Relaxed structures from a DFT study of a free-standing 0.64 nm thick (001) film of RhSi (Pnma); 8 atomic layers, both faces Si-terminated and cut 0.93 Å above the next Rh layer

They can include metastable forms, forms that only their symmetry keeps from distorting, and reference structures, such as a clean host or a free molecule. Many lattices were held, and may come from another functional.

A film (4 Rh and 4 Si atoms), relaxed in PBEsol:
8
Lattice="3.0909 0 0 0 5.5466 0 0 0 20.7" pbc="T T F"
Si 2.318 3.988 7.718
Rh 0.773 0.033 8.553
Rh 0.773 2.769 9.01
Si 2.318 1.085 10.03
Si 0.773 4.462 10.67
Rh 2.318 2.778 11.69
Rh 2.318 5.513 12.147
Si 0.773 1.559 12.982

A film (4 Rh and 4 Si atoms), relaxed in r2SCAN:
8
Lattice="3.0909 0 0 0 5.5466 0 0 0 20.7" pbc="T T F"
Si 2.318 3.998 7.688
Rh 0.773 0.042 8.55
Rh 0.773 2.778 8.986
Si 2.318 1.088 10.035
Si 0.773 4.458 10.665
Rh 2.318 2.768 11.714
Rh 2.318 5.505 12.15
Si 0.773 1.549 13.012
